Relaxed structures: amorphous SiO2/HfO2 with an oxide layer of 50% Sc and 50% Tl

Each slab has the added oxide between SiO2 below and HfO2 above. Learned potentials melted, quenched and relaxed it. DFT then relaxed only its middle, for up to 12 steps.

A slab (Hf24O104Sc4Si24Tl4), relaxed in r2SCAN:
160
Lattice="10.5 0 0 0 10.5 0 0 0 29" pbc="T T F"
O 7.074 5.351 5.389
O 8.519 3.264 5.46
O 4.987 6.878 5.549
O 9.658 9.838 5.581
O 0.181 1.954 5.729
O 0.359 4.674 5.741
O 5.812 2.971 5.827
O 2.232 6.563 5.819
O 10.15 7.222 5.752
O 7.643 7.976 5.83
O 3.707 4.437 5.864
Si 6.57 6.749 6.04
Si 7.146 3.866 6.058
Si 9.993 3.36 6.152
Si 3.713 6.039 6.212
Si 0.732 6.16 6.321
Si 9.18 8.419 6.256
Si 0.029 0.477 6.38
O 3.584 1.677 6.472
Si 4.358 3.107 6.561
O 1.559 10.446 6.589
Si 2.772 0.63 7.431
O 6.54 6.491 7.628
O 7.267 3.893 7.682
O 9.779 0.637 7.825
O 9.819 3.483 7.763
O 3.912 6.239 7.816
O 9.44 8.628 7.875
O 0.684 6.24 7.951
O 3.672 9.899 8.032
O 4.418 3.445 8.131
Si 8.556 4.02 8.637
Si 5.299 6.483 8.64
O 2.139 1.494 8.659
Si 9.726 9.904 8.901
O 8.817 5.601 8.96
Si 10.303 6.227 9.331
O 5.214 7.95 9.272
Si 4.204 9.204 9.346
Si 4.372 3.902 9.687
O 5.338 5.251 9.725
O 8.392 9.921 9.826
O 0.569 10.175 9.805
O 8.38 3.218 10.012
Si 1.393 1.099 10.057
O 2.83 8.803 10.077
O 2.869 4.209 10.216
O 10.125 7.637 10.19
O 5.058 10.23 10.247
O 0.615 5.348 10.415
O 0.198 2.098 10.483
O 4.784 2.69 10.703
Si 9.269 2.467 11.133
O 2.554 1.157 11.199
Si 2.039 5.197 11.211
O 3.004 6.526 11.227
Si 8.208 10.163 11.408
Si 2.824 8.083 11.515
O 8.362 1.229 11.67
Si 10.28 7.978 11.797
Si 5.228 9.892 11.823
Si 3.867 1.938 11.866
O 6.824 9.571 12.059
O 1.347 8.324 12.166
O 9.43 9.394 12.186
O 4.175 8.701 12.265
O 9.499 3.367 12.425
O 4.826 0.763 12.546
O 1.763 4.894 12.741
Tl 7.491 5.513 12.787
O 9.518 7.007 12.786
O 3.571 2.837 13.131
Si 9.728 3.192 14.031
Sc 8.801 8.49 14.307
O 0.776 2.77 14.421
Sc 2.448 4.013 14.364
O 9.223 4.626 14.575
O 7.306 7.215 14.653
O 8.947 1.977 14.777
Tl 5.659 2.258 14.863
Tl 2.295 8.59 15.076
O 10.298 7.878 15.254
O 4.194 4.254 15.539
Sc 10.3 5.973 15.569
O 1.418 4.968 15.892
O 7.823 9.474 15.902
Sc 0.026 1.576 15.985
O 0.902 10.318 16.1
Hf 6.377 7.989 16.214
O 4.881 9.213 16.222
Tl 7.864 4.275 17.03
O 10.377 3.119 17.404
Hf 4.341 4.765 17.397
O 5.747 6.345 17.356
O 10.037 5.957 17.616
O 9.695 0.783 17.737
O 6.218 0.642 17.802
O 2.747 0.72 17.84
O 2.771 6.03 17.799
O 2.664 8.738 17.755
Hf 8.052 10.101 17.825
O 2.876 3.459 18.023
Hf 1.159 4.625 18.03
Hf 4.357 9.993 18.014
Hf 0.945 9.834 18.083
O 6.925 8.455 18.169
O 9.567 8.778 18.216
O 5.516 3.439 18.33
O 8.076 3.122 19.24
Hf 6.376 1.992 19.327
Hf 9.788 2.159 19.278
Hf 6.117 7.016 19.338
Hf 9.879 7.11 19.289
Hf 2.792 7.337 19.297
Hf 2.614 2.003 19.353
O 4.58 8.493 19.392
O 1.045 8.364 19.586
O 0.979 0.675 19.724
O 0.961 3.25 19.67
O 7.997 6.28 19.742
O 8.025 0.577 19.762
O 4.477 0.94 19.767
O 1.03 5.878 19.764
O 4.489 5.887 19.792
O 2.754 1.873 21.44
O 6.259 1.87 21.44
O 9.756 1.873 21.443
O 2.753 7.124 21.442
O 6.258 7.12 21.437
O 9.759 7.121 21.437
O 2.757 4.594 21.637
O 6.257 4.593 21.63
O 9.758 4.593 21.639
O 2.756 9.846 21.639
O 6.258 9.842 21.633
O 9.756 9.844 21.634
Hf 1.005 0.46 21.926
Hf 4.508 0.458 21.922
Hf 8.007 0.459 21.924
Hf 1.008 5.709 21.926
Hf 4.507 5.708 21.921
Hf 8.008 5.707 21.92
Hf 2.757 3.121 23.026
Hf 6.257 3.122 23.023
Hf 9.756 3.122 23.03
Hf 2.756 8.372 23.027
Hf 6.257 8.37 23.023
Hf 9.756 8.371 23.023
O 1.006 1.827 23.401
O 4.506 1.825 23.395
O 8.007 1.827 23.399
O 4.508 4.267 23.448
O 1.005 7.077 23.4
O 4.509 7.074 23.396
O 8.008 7.076 23.393
O 4.508 9.517 23.45
O 1.007 4.27 23.453
O 8.003 4.27 23.45
O 1.004 9.52 23.451
O 8.006 9.518 23.451

A slab (Hf24O104Sc4Si24Tl4), relaxed in r2SCAN:
160
Lattice="10.5 0 0 0 10.5 0 0 0 29" pbc="T T F"
O 1.726 0.815 5.373
O 8.563 4.352 5.426
O 8.873 7.211 5.506
O 9.904 9.843 5.494
O 4.494 1.259 5.572
O 7.326 1.817 5.697
O 9.898 2.016 5.731
O 2.766 3.223 5.754
Si 0.227 0.651 6.035
O 5.592 3.574 5.978
O 6.58 5.995 6.035
Si 2.967 1.622 6.065
Si 8.563 2.838 6.112
Si 8.208 5.837 6.082
Si 5.797 2.002 6.239
O 1.761 5.754 6.258
Si 9.53 8.482 6.321
Si 2.728 4.519 6.707
Si 5.654 4.928 6.843
O 0.451 7.987 6.875
O 4.114 5.325 6.969
Tl 4.713 8.972 7.169
Si 1.43 6.865 7.41
O 8.553 8.902 7.535
O 0.432 0.506 7.651
O 2.876 1.287 7.659
O 8.455 3.114 7.726
O 8.64 5.703 7.653
O 5.712 1.647 7.81
O 2.737 7.598 8.04
O 2.188 3.916 8.123
O 6.353 4.644 8.29
Si 7.969 4.474 8.5
Si 1.719 0.686 8.634
O 0.811 6.047 8.662
O 2.657 9.879 8.867
Si 8.082 9.222 9.032
O 6.681 10.021 8.953
Si 6.03 0.99 9.241
Si 1.697 4.852 9.366
Si 2.428 8.44 9.523
O 7.572 7.913 9.931
O 4.678 0.764 10.047
O 1.286 1.368 9.977
O 8.527 4.485 9.981
O 9.12 10.019 9.985
O 7.04 1.905 10.097
O 2.967 5.477 10.121
O 0.984 3.862 10.368
O 1.137 8.567 10.415
O 3.635 7.927 10.49
Si 1.608 2.534 11.087
O 3.233 2.562 11.284
Si 3.233 6.521 11.325
Si 4.166 1.237 11.54
Si 7.425 7.594 11.55
Si 8.51 4.66 11.604
Si 9.177 10.042 11.622
Si 7.112 1.928 11.738
O 7.691 6.041 11.837
O 3.307 0.088 12.213
O 8.158 0.726 12.153
O 7.733 3.347 12.171
O 4.511 6.072 12.178
O 8.641 8.555 12.166
O 5.601 1.65 12.285
O 9.953 4.843 12.27
O 1.993 6.917 12.265
O 0.808 2.334 12.405
O 6.126 8.023 12.408
Sc 1.996 9.055 12.381
O 0.025 10.196 12.45
Si 4.989 7.186 13.3
Si 0.35 4.777 13.657
O 3.732 8.13 13.711
Sc 10.416 1.371 13.847
O 1.961 4.792 13.851
Sc 9.587 7.973 14.122
O 1.185 8.555 14.195
O 0.027 6.207 14.389
O 10.306 3.482 14.472
Sc 2.12 6.769 14.516
O 5.352 6.388 14.641
O 7.929 7.303 14.724
O 1.373 0.707 14.934
O 7.434 4.205 15.048
O 8.886 1.488 15.2
Tl 4.78 10.421 15.223
O 9.587 9.32 15.597
Tl 2.441 2.915 15.702
Hf 7.001 5.992 15.726
Hf 8.979 3.457 16.021
Hf 1.192 9.557 16.037
O 1.756 7.435 16.582
Hf 8.578 0.182 16.707
O 8.664 5.303 16.993
O 6.67 10.163 16.98
O 2.867 10.045 17.051
O 0.335 3.326 17.214
O 0.176 0.09 17.499
O 8.038 2.328 17.451
O 6.604 6.665 17.657
O 3.669 6.373 18.573
Hf 1.688 6.874 18.556
O 10.161 7.235 18.592
Hf 8.527 6.227 18.732
O 8.498 10.088 18.72
O 4.707 0.896 18.819
Hf 3.167 10.237 18.947
Hf 6.377 10.127 18.994
Hf 0.64 3.3 19.128
Tl 4.429 3.324 19.1
O 4.687 8.838 19.069
Hf 5.387 6.95 19.227
Hf 7.981 3.06 19.272
Hf 10.266 0.003 19.411
O 9.476 4.483 19.38
O 1.754 1.292 19.625
O 9.661 1.858 19.582
O 1.682 4.952 19.584
O 1.834 8.643 19.594
O 6.976 4.919 19.684
O 6.993 1.44 19.827
O 7.077 8.206 19.754
O 0.443 3.168 21.367
O 5.693 3.168 21.373
O 0.442 6.67 21.368
O 5.691 6.671 21.373
O 0.441 10.168 21.368
O 5.69 10.169 21.374
O 2.972 3.169 21.567
O 8.22 3.17 21.57
O 2.97 6.669 21.567
O 8.219 6.672 21.571
O 2.969 10.169 21.567
O 8.218 10.17 21.571
Hf 1.858 1.419 21.851
Hf 7.107 1.42 21.859
Hf 1.859 4.917 21.852
Hf 7.109 4.92 21.857
Hf 1.857 8.419 21.852
Hf 7.105 8.421 21.86
Hf 4.444 3.168 22.957
Hf 9.696 3.169 22.955
Hf 4.442 6.668 22.957
Hf 9.694 6.67 22.954
Hf 4.441 10.169 22.958
Hf 9.694 10.169 22.955
O 0.489 1.42 23.323
O 5.738 1.419 23.33
O 0.49 4.917 23.322
O 5.739 4.918 23.327
O 0.489 8.42 23.325
O 5.737 8.419 23.332
O 3.297 1.42 23.38
O 8.549 1.42 23.383
O 3.298 4.919 23.381
O 8.55 4.922 23.382
O 3.296 8.419 23.379
O 8.55 8.421 23.384

A slab (Hf24O104Sc4Si24Tl4), relaxed in r2SCAN:
160
Lattice="10.5 0 0 0 10.5 0 0 0 29" pbc="T T F"
O 9.453 1.031 5.321
O 2.692 1.472 5.333
O 0.976 9.902 5.312
O 9.105 8.671 5.519
O 3.424 9.337 5.506
O 3.265 4.152 5.555
O 4.354 6.725 5.579
O 8.498 3.562 5.702
Si 9.963 10.041 5.832
Si 2.359 10.477 5.928
O 0.69 3.065 5.951
O 5.934 4.643 5.99
O 8.193 6.123 6.046
Si 9.647 2.476 6.115
Si 2.338 2.895 6.083
Si 4.397 5.188 6.193
Si 4.208 8.184 6.326
Si 7.524 4.675 6.43
O 5.645 8.907 6.604
Si 8.807 7.499 6.652
O 10.143 7.243 7.516
O 9.979 10.101 7.454
O 2.252 0.192 7.56
O 2.799 2.696 7.64
O 9.347 2.107 7.679
O 3.351 7.867 7.679
O 7.481 0.161 7.806
O 3.961 5.355 7.762
O 7.769 8.031 7.759
Si 6.704 9.219 7.789
O 7.533 4.379 8.017
Si 9.003 0.622 8.236
Si 2.952 1.328 8.504
Si 3.072 6.487 8.514
O 1.5 6.109 8.647
O 4.458 0.77 8.768
Si 0.073 6.801 9
O 5.919 9.075 9.165
Si 6.896 4.113 9.478
O 5.279 3.862 9.716
O 9.619 5.733 9.723
O 9.309 0.59 9.799
O 2.175 1.162 9.894
Si 5.175 10.301 9.879
O 7.582 2.73 9.974
O 3.533 6.965 10.021
O 0.065 8.058 10.025
O 7.261 5.27 10.534
O 6.279 0.586 10.74
O 4.285 9.501 10.937
Si 8.701 5.793 11.086
Si 3.43 8.143 11.134
O 3.188 3.001 11.247
Si 4.679 3.641 11.234
Si 9.752 0.936 11.31
Si 7.033 1.911 11.252
O 2.005 8.842 11.34
Si 2.12 1.728 11.417
O 0.459 2.01 11.502
Si 0.417 8.569 11.527
O 8.502 7.217 11.837
O 10.179 9.982 11.91
O 5.86 2.767 12.011
O 4.487 5.036 11.978
O 8.372 1.449 12.07
O 9.421 4.942 12.274
O 3.881 7.504 12.559
O 2.51 0.986 12.75
Tl 7.106 9.112 12.834
O 0.407 7.7 12.887
Si 4.479 6.114 13.16
O 6.032 6.422 13.529
Sc 9.535 6.462 13.539
Tl 1.419 3.797 13.808
Tl 2.188 9.532 14.101
O 3.646 5.587 14.424
O 8.055 7.474 14.805
O 7.789 4.95 14.936
Si 6.89 6.312 14.897
O 8.228 10.277 15.416
Tl 4.258 1.374 15.545
O 10.375 6.059 15.479
O 10.202 3 16.008
O 5.869 6.484 16.114
O 2.79 3.279 16.216
Sc 8.999 8.712 16.197
Sc 9.266 1.145 16.347
Hf 9.27 4.734 16.292
Sc 3.824 4.99 16.309
O 0.11 10.19 16.462
Hf 1.415 3.062 17.74
O 7.948 5.384 17.75
O 5.045 1.029 17.814
O 2.449 5.207 17.817
O 7.67 8.422 17.845
O 7.871 0.922 17.851
O 2.351 1.175 17.88
O 5.057 4.897 17.889
O 10.225 8.06 17.868
O 5.119 8.399 17.992
O 2.257 8.336 18.077
O 10.425 4.668 18.181
Hf 6.193 6.61 18.168
O 10.394 1.733 18.329
Hf 1.085 10.069 18.254
Hf 6.262 10.08 18.36
Hf 1.065 6.612 18.471
Hf 3.802 1.331 19.437
Hf 8.874 1.249 19.53
Hf 3.812 4.743 19.532
Hf 8.84 4.991 19.535
Hf 8.936 8.303 19.509
Hf 3.728 8.37 19.546
O 10.099 9.993 19.629
O 2.196 3.215 19.659
O 4.828 6.589 19.734
O 4.743 3.039 19.831
O 8.134 3.126 19.905
O 7.525 6.612 19.931
O 10.107 6.599 19.902
O 4.904 10.094 19.89
O 2.304 6.617 20.029
O 7.574 10.05 20.001
O 2.355 10.11 19.983
O 3.481 1.353 21.648
O 8.732 1.352 21.65
O 3.481 4.847 21.646
O 3.479 8.352 21.644
O 8.728 8.35 21.649
O 8.73 4.849 21.651
O 6.203 1.348 21.838
O 0.953 1.355 21.845
O 6.202 4.845 21.843
O 0.951 4.851 21.842
O 6.201 8.346 21.84
O 0.951 8.352 21.844
Hf 2.07 3.103 22.132
Hf 7.32 3.097 22.131
Hf 2.065 6.601 22.128
Hf 7.316 6.596 22.132
Hf 2.067 10.103 22.13
Hf 7.318 10.098 22.131
Hf 4.735 1.346 23.232
Hf 9.983 1.352 23.235
Hf 4.732 4.844 23.232
Hf 9.983 4.849 23.235
Hf 4.729 8.346 23.229
Hf 9.98 8.35 23.234
O 3.44 3.101 23.608
O 8.689 3.1 23.608
O 3.436 6.602 23.599
O 8.685 6.603 23.606
O 3.437 10.098 23.603
O 8.686 10.1 23.606
O 0.632 3.103 23.661
O 5.882 3.093 23.657
O 0.628 6.599 23.657
O 5.877 6.595 23.655
O 0.628 10.102 23.656
O 5.879 10.097 23.653

A slab (Hf24O104Sc4Si24Tl4), relaxed in r2SCAN:
160
Lattice="10.5 0 0 0 10.5 0 0 0 29" pbc="T T F"
O 9.097 1.572 5.33
O 8.231 4.339 5.419
O 7.171 6.848 5.42
O 8.261 9.441 5.476
O 0.413 10.182 5.72
Si 9.341 0.075 5.981
Si 8.939 3.014 6.122
O 5.529 4.785 6.091
Si 7.1 5.345 6.101
Si 7.196 8.347 6.108
O 5.653 8.899 6.126
O 3.192 10.084 6.071
O 5.599 0.946 6.305
O 2.897 3.779 6.544
O 10.487 3.394 6.633
Si 4.717 10.113 6.691
Si 1.708 10.411 6.703
O 1.726 1.472 7.142
O 7.702 2.66 7.146
Si 4.393 4.19 7.149
Si 1.526 3.075 7.207
Si 6.295 1.896 7.443
O 9.164 0.213 7.599
O 7.702 8.119 7.638
O 7.541 5.536 7.66
O 5.116 2.912 7.845
O 1.435 9.415 7.96
O 4.487 10.1 8.3
O 4.138 5.215 8.382
O 6.744 0.899 8.634
Si 7.386 6.855 8.604
O 1.603 3.578 8.74
Si 8.28 0.438 8.92
O 5.848 6.997 9.103
O 8.94 1.785 9.48
Si 1.669 9.914 9.548
O 0.906 0.884 9.732
Si 4.688 6.012 9.672
O 8.385 6.719 9.859
Si 4.665 10.487 9.878
Si 1.2 2.536 9.976
O 8.212 9.906 10.161
O 3.106 10.271 10.159
O 3.551 6.949 10.31
O 5.706 9.374 10.417
O 7.773 3.753 10.646
O 1.431 8.646 10.583
O 5.35 4.924 10.722
O 4.837 1.372 10.802
O 2.511 2.6 10.845
Si 8.976 2.663 10.815
O 10.482 3.256 10.76
Si 7.075 9.463 11.273
Si 2.707 7.815 11.418
Si 8.409 6.77 11.486
Si 6.652 4.461 11.564
Si 3.584 1.94 11.803
O 7.799 8.193 11.935
O 9.847 6.436 12.052
O 8.782 1.82 12.153
O 7.337 5.774 12.189
O 1.898 6.748 12.296
O 3.676 8.645 12.398
O 6.59 10.263 12.592
Tl 0.254 10.162 12.684
O 3.069 0.779 12.78
O 3.915 3.246 12.751
O 6.406 3.48 12.868
Si 0.558 6.538 13.162
Sc 7.293 1.455 13.366
Sc 4.508 10.101 13.548
Si 5.071 3.092 13.854
O 0.745 5.206 14.02
O 5.351 1.517 14.07
O 0.218 7.867 14.057
Tl 5.991 7.364 14.931
O 8.002 1.11 15.096
O 5.155 3.862 15.234
O 7.891 8.867 15.266
Tl 1.611 1.027 15.357
Tl 8.374 4.297 15.357
O 4.694 9.554 15.477
Sc 1.238 4.541 15.799
Sc 9.75 8.07 15.782
O 10.446 3.038 16.032
O 2.654 3.08 15.961
Si 8.041 10.311 16.021
O 9.967 6.143 16.255
O 9.657 10.142 16.411
Hf 4.28 3.258 17.038
O 6.995 0.015 17.305
O 3.356 5.086 17.453
Hf 4.846 9.694 17.471
O 4.251 1.208 17.558
O 3.596 7.994 17.603
O 6.119 7.924 17.695
O 5.893 4.649 17.785
O 0.815 8.148 17.829
O 1.141 1.024 17.888
O 0.886 4.665 17.886
O 8.915 8.086 17.854
Hf 10.365 2.785 18.002
O 8.863 4.186 18.219
Hf 4.766 6.402 18.167
Hf 10.03 6.293 18.275
Hf 10.123 9.887 18.402
O 9.072 1.354 18.498
O 3.487 3.041 19.096
Hf 2.301 8.159 19.24
O 3.462 9.879 19.169
Hf 7.326 0.859 19.32
Hf 2.59 1.184 19.257
Hf 7.242 4.596 19.291
Hf 2.309 4.683 19.325
Hf 7.446 8.071 19.281
O 8.505 6.298 19.561
O 6.539 2.714 19.728
O 3.437 6.401 19.667
O 8.626 9.745 19.727
O 6.08 9.786 19.701
O 0.994 2.874 19.777
O 6.075 6.346 19.79
O 0.913 6.368 19.794
O 1.018 9.806 19.85
O 2.123 1.064 21.434
O 7.375 1.071 21.441
O 2.125 4.568 21.436
O 7.375 4.562 21.441
O 2.124 8.066 21.439
O 7.374 8.066 21.44
O 4.847 1.067 21.63
O 10.096 1.065 21.63
O 4.847 4.565 21.634
O 10.097 4.567 21.632
O 4.848 8.065 21.635
O 10.096 8.066 21.634
Hf 0.711 2.816 21.916
Hf 5.965 2.816 21.926
Hf 0.712 6.317 21.922
Hf 5.961 6.315 21.924
Hf 0.712 9.816 21.92
Hf 5.962 9.817 21.922
Hf 3.375 1.064 23.02
Hf 8.628 1.065 23.024
Hf 3.375 4.564 23.022
Hf 8.627 4.565 23.025
Hf 3.376 8.064 23.023
Hf 8.627 8.065 23.024
O 2.081 2.817 23.39
O 4.523 2.813 23.448
O 7.332 2.819 23.404
O 9.775 2.815 23.445
O 2.081 6.316 23.397
O 4.523 6.314 23.448
O 7.332 6.317 23.397
O 9.774 6.316 23.448
O 2.081 9.82 23.395
O 4.522 9.815 23.445
O 7.332 9.819 23.395
O 9.774 9.816 23.448

A slab (Hf24O104Sc4Si24Tl4), relaxed in r2SCAN:
160
Lattice="10.5 0 0 0 10.5 0 0 0 29" pbc="T T F"
O 8.393 4.509 5.17
O 8.244 7.063 5.159
O 7.973 9.884 5.244
O 0.347 5.81 5.381
O 7.394 2.097 5.512
O 5.726 4.216 5.644
O 3.001 4.612 5.673
Si 9.213 5.822 5.696
O 9.852 1.128 5.848
Si 7.237 3.66 5.948
Si 8.248 0.815 6.02
Si 8.273 8.459 6.001
O 0.649 3.451 6.091
Si 1.443 4.853 6.184
O 4.195 2.248 6.281
Si 4.308 3.884 6.368
O 9.821 8.393 6.438
Si 0.405 1.994 6.728
O 1.873 1.411 6.978
O 1.326 9.439 7.248
O 9.158 5.789 7.323
Si 3.43 1.327 7.368
O 7.431 8.527 7.416
O 3.8 10.243 7.473
O 7.784 0.582 7.574
O 7.485 3.846 7.561
O 1.698 5.361 7.714
Si 0.031 8.687 7.84
O 4.382 4.26 7.972
O 3.086 7.684 8.035
O 10.147 2.132 8.123
Si 2.68 9.255 8.095
Si 8.338 4.94 8.419
Si 7.905 9.722 8.455
Si 1.965 6.646 8.654
O 0.535 7.417 8.711
O 3.798 1.893 8.84
O 9.495 9.501 8.784
O 7.262 5.841 9.168
Si 4.441 3.318 9.339
O 9.39 4.243 9.419
Si 10.149 2.818 9.575
O 2.311 9.822 9.559
O 7.059 9.845 9.833
O 1.196 2.908 9.997
O 5.874 3.28 10.145
O 2.372 6.393 10.168
O 5.892 7.619 10.504
O 3.472 3.63 10.6
Si 7.148 6.573 10.596
O 9.46 2.032 10.811
Si 6.022 9.17 10.935
O 4.574 9.895 10.907
Si 2.964 10.023 11.023
O 8.46 7.276 11.09
Si 2.29 2.673 11.156
O 2.577 1.071 11.477
O 6.6 5.367 11.637
Si 6.277 3.721 11.688
Si 2.489 7.02 11.669
Tl 9.551 9.38 11.655
O 2.313 8.697 11.799
O 7.59 2.965 12.219
O 9.886 4.333 12.209
O 3.887 6.638 12.245
Si 9.203 2.802 12.264
O 6.637 9.278 12.439
O 1.788 3.419 12.537
O 1.264 6.231 12.453
O 5.151 3.637 12.841
Si 0.816 4.738 12.919
Sc 5.277 5.893 13.345
O 9.868 2.04 13.482
Tl 8.759 6.556 13.657
Si 6.091 9.16 14.014
O 4.874 10.182 14.166
O 5.494 7.662 14.335
O 0.731 4.621 14.514
O 1.74 0.487 14.621
Sc 1.1 2.387 14.576
O 6.704 4.818 14.604
O 4.08 5.374 14.849
Tl 0.902 8.83 14.77
O 7.453 9.282 14.949
O 3.107 2.522 14.988
Hf 4.866 3.399 14.977
Hf 3.541 0.433 15.511
O 5.327 1.576 15.838
O 3.144 8.822 15.82
Hf 4.078 7.049 16.028
O 9.074 5.79 16.053
Hf 7.18 5.16 16.453
O 0.638 2.96 16.585
Sc 0.353 5.139 16.559
Hf 8.558 9.283 16.608
O 10.11 0.018 16.677
O 2.242 6.311 16.715
O 5.476 3.934 16.824
O 5.926 6.714 16.874
O 2.554 0.546 17.445
O 7.458 0.121 17.541
O 7.88 3.553 17.475
O 0.127 7.86 17.542
Sc 6.214 2.139 17.564
Hf 0.646 1.378 17.717
O 7.924 7.85 17.958
O 4.104 7.885 18.113
Hf 2.063 7.762 18.219
O 9.789 5.184 18.611
O 4.666 1.638 18.699
Hf 5.967 7.552 18.841
O 9.53 1.792 18.859
Tl 3.775 4.328 18.911
Hf 9.495 7.163 19.084
Hf 8.654 3.568 19.333
Hf 8.163 0.218 19.418
Hf 3.217 0.622 19.406
O 6.112 5.784 19.537
O 1.813 6.38 19.54
O 1.998 9.392 19.549
O 1.696 1.835 19.627
O 7.098 2.175 19.564
O 9.603 9.377 19.592
O 6.621 9.218 19.911
O 8.232 6.579 20.633
O 0.003 7.497 20.903
O 9.936 3.484 21.002
O 4.827 3.948 21.169
Hf 0.752 9.478 21.243
O 4.844 0.568 21.329
O 7.457 0.566 21.278
O 10.165 0.671 21.306
O 7.355 4.013 21.287
O 4.894 7.418 21.293
O 2.072 4.041 21.512
Hf 1.403 6.037 21.494
Hf 6.334 2.295 21.664
Hf 6.44 5.828 21.694
O 2.144 0.382 21.836
Hf 1.002 2.239 21.771
O 2.166 7.985 22.042
Hf 6.241 9.507 22.007
Hf 9.015 7.249 22.366
O 7.04 7.776 22.496
Hf 8.927 3.941 22.69
O 10.319 5.674 22.702
Hf 8.794 0.628 22.843
Hf 3.62 4.043 22.814
O 9.754 9.149 22.805
Hf 3.72 0.764 22.975
Hf 3.86 7.39 22.951
O 4.967 2.365 23.205
O 7.688 2.38 23.173
O 7.889 5.615 23.192
O 5.045 5.656 23.213
O 10.163 2.298 23.324
O 2.591 5.799 23.255
O 2.489 2.373 23.377
O 4.421 9.345 23.4
O 7.178 10.185 23.582

A slab (Hf24O104Sc4Si24Tl4), relaxed in r2SCAN:
160
Lattice="10.5 0 0 0 10.5 0 0 0 29" pbc="T T F"
O 4.413 2.258 5.224
O 3.94 5.146 5.274
O 2.058 3.404 5.413
O 4.41 7.723 5.528
O 5.436 10.142 5.615
O 2.868 0.084 5.685
O 1.858 6.798 5.683
O 9.622 7.086 5.732
Si 3.628 3.621 5.758
O 0.536 1.276 5.921
O 7.02 7.79 5.89
Si 4.308 0.776 5.973
Si 3.434 6.524 6.01
O 0.703 9.109 6.102
Si 5.616 8.594 6.179
Si 0.883 2.815 6.342
O 10.113 3.799 6.253
O 7.891 5.193 6.363
Si 0.564 7.515 6.36
Si 1.424 10.497 6.421
Si 8.194 6.815 6.483
Si 8.693 3.921 7.027
O 8.135 2.381 7.074
O 3.928 3.719 7.347
O 4.317 1.161 7.564
O 3.536 6.479 7.62
O 5.439 8.671 7.796
O 1.507 2.741 7.858
O 1.609 0.13 8.043
O 0.491 7.145 7.956
O 6.822 0.281 8.092
O 8.406 7.182 8.064
Si 4.563 2.6 8.301
Si 7.302 1.797 8.358
O 6.127 2.892 8.399
O 8.848 4.271 8.587
Si 1.221 1.483 8.845
Si 6.03 9.64 8.946
Si 9.74 7.282 9.002
O 10.129 1.58 9.056
Si 3.538 6.507 9.231
O 5.125 6.541 9.694
O 9.761 8.748 9.69
O 4.072 2.822 9.808
O 7.783 1.763 9.905
O 2.936 5.139 9.874
O 2.639 7.685 9.91
O 7.017 8.837 9.948
O 4.859 10.222 9.899
Si 8.858 4.71 10.117
O 9.741 6.095 10.143
O 1.875 1.44 10.325
Si 9.303 1.819 10.417
O 7.351 5.074 10.565
Si 3.693 4.057 10.794
O 9.462 3.395 10.939
Si 5.99 5.881 10.906
Si 9.86 9.392 11.188
O 9.63 0.516 11.327
O 4.976 4.762 11.538
Si 2.25 8.104 11.459
Si 4.589 10.16 11.505
Si 7.037 8.61 11.555
O 0.849 8.963 11.635
Si 2.502 1.716 11.835
O 2.756 3.358 11.91
O 6.458 7.108 11.888
O 3.466 9.091 11.897
O 4.025 1.092 11.967
O 8.587 8.756 12.034
O 6.013 9.711 12.202
O 2.211 6.912 12.504
O 1.568 1.267 13.014
Tl 0.543 4.21 13.48
Tl 5.513 2.789 14.22
Sc 2.365 7.331 14.478
Sc 1.634 0.687 14.965
Tl 6.632 7.166 15.108
O 1.274 5.833 15.184
O 2.099 9.167 15.204
O 10.127 0.786 15.29
O 3.447 1.601 15.33
O 4.132 7.129 15.299
O 0.969 3.023 15.92
O 5.772 4.882 15.91
O 7.702 2.882 16.102
Hf 9.591 2.322 16.378
Tl 10.029 8.989 16.416
Hf 1.329 4.796 16.868
Hf 4.31 5.878 16.928
O 3.279 4.073 16.952
Sc 3.383 8.927 17.058
Hf 3.476 1.878 17.233
O 2.02 0.228 17.323
O 9.879 4.543 17.418
O 2.335 6.884 17.443
Hf 6.478 3.719 17.485
O 4.599 0.01 17.573
O 4.936 7.659 17.734
O 9.399 1.32 18.021
O 5.313 2.285 18.116
O 8.865 7.143 18.26
O 5.594 5.331 18.453
O 2.082 2.266 18.752
O 7.825 3.701 18.988
O 1.748 5.075 19.014
Hf 9.069 5.357 19.12
O 2.911 8.896 19.087
Hf 1.746 0.077 19.317
Hf 5.442 0.291 19.378
O 0.407 8.961 19.413
Hf 1.889 7.184 19.484
Hf 5.567 7.133 19.613
O 6.311 9.026 19.58
Hf 8.892 2.091 19.752
Sc 9.098 8.189 19.879
Hf 1.546 3.488 20.122
O 10.149 3.751 20.056
O 3.628 0.677 20.214
O 7.201 1.071 20.177
O 7.376 6.352 20.239
O 10.455 6.492 20.244
O 0.208 1.128 20.314
O 3.676 6.518 20.253
O 1.896 2.36 21.885
O 5.397 2.358 21.882
O 8.898 2.357 21.883
O 1.896 7.611 21.892
O 5.396 7.609 21.887
O 8.901 7.607 21.89
O 1.899 5.085 22.084
O 5.397 5.084 22.083
O 8.9 5.082 22.082
O 1.899 10.333 22.082
O 5.399 10.332 22.079
O 8.903 10.331 22.082
Hf 0.15 0.947 22.369
Hf 3.649 0.947 22.367
Hf 7.151 0.945 22.367
Hf 0.149 6.198 22.376
Hf 3.648 6.199 22.375
Hf 7.15 6.196 22.373
Hf 1.898 3.611 23.471
Hf 5.398 3.608 23.468
Hf 8.899 3.608 23.468
Hf 1.899 8.863 23.475
Hf 5.399 8.861 23.471
Hf 8.901 8.861 23.473
O 0.146 2.315 23.841
O 3.651 2.316 23.838
O 7.149 2.316 23.836
O 3.654 7.567 23.847
O 7.146 7.568 23.842
O 0.149 4.756 23.898
O 3.647 4.757 23.898
O 7.149 4.757 23.896
O 0.147 7.565 23.851
O 0.151 10.007 23.898
O 3.648 10.009 23.895
O 7.151 10.009 23.894
